Relaxed surfaces of LiClO4 (Cmcm)

Miller indices refer to the conventional cell with roughly a = 5.2 Å, b = 8.2 Å, c = 6.7 Å. A slab's termination, or an adsorbate's site, needn't be the most stable one. Unless it was free, the lattice is the bulk crystal's, which may come from another functional.

A (111) slab (12 Cl, 12 Li and 48 O atoms), relaxed in r2SCAN+rVV10 with the first 26 atoms held:
72
Lattice="7.9202 0 0 -2.1603 9.2194 0 0 0 24.8697" pbc="T T F"
Li 5.09 1.193 10.633
Li 4.01 5.802 10.633
O 3.189 0.17 10.86
O 2.109 4.78 10.86
O 1.021 0.403 11.755
O 4.427 2.729 11.768
O -0.059 5.013 11.755
O 3.347 7.339 11.768
Cl 2.372 0.032 12.059
Cl 1.292 4.642 12.059
O 6.027 0.332 12.392
Li -0.285 1.789 12.435
O 4.947 4.942 12.392
Li -1.365 6.399 12.435
O 1.323 3.246 12.478
O 0.243 7.856 12.478
Cl 4.977 3.546 12.81
Cl 3.897 8.156 12.81
O 2.923 0.849 13.101
O 6.328 3.175 13.115
O 1.843 5.458 13.101
O 5.248 7.785 13.115
O 4.161 3.408 14.009
O 3.081 8.017 14.009
Li 2.26 2.385 14.236
Li 1.18 6.995 14.236
O 3.675 8.033 7.138
O 4.9 3.447 7.27
Li 5.148 9.107 7.882
O 7.341 1.763 8.039
O 1.558 8.541 8.045
O 2.723 3.898 8.056
O 6.089 6.37 8.055
Cl 2.87 8.046 8.339
Cl 4.062 3.466 8.412
O 2.801 6.713 8.898
O -1.244 8.487 8.904
Li 2.537 0.663 9.039
O 3.979 2.105 8.978
O -0.166 3.87 8.982
Li 1.42 5.108 8.975
Cl -0.113 2.458 9.219
Cl -1.247 7.027 9.168
O 3.555 8.915 9.295
O 4.596 4.333 9.439
O 0.106 6.626 9.413
O 1.233 2.057 9.528
O 6.952 2.124 10.355
O 5.885 6.812 10.38
O 0.385 1.376 14.49
O -0.683 6.064 14.515
O 5.036 6.131 15.342
O 1.674 3.855 15.431
O 6.163 1.562 15.456
O 0.555 8.492 15.574
Cl 7.517 1.161 15.702
Cl 6.382 5.73 15.651
Li 3.732 7.525 15.831
Li 4.849 3.08 15.895
O 6.436 4.318 15.888
O 2.29 6.083 15.892
O 3.468 1.475 15.972
O 5.353 8.92 15.966
Cl 3.4 0.142 16.531
Cl 2.207 4.722 16.458
O 0.181 1.817 16.815
O 3.547 4.29 16.814
O -1.072 6.425 16.831
O 2.551 8.866 16.824
Li -1.039 8.3 16.988
O 1.37 4.74 17.6
O 2.595 0.155 17.731
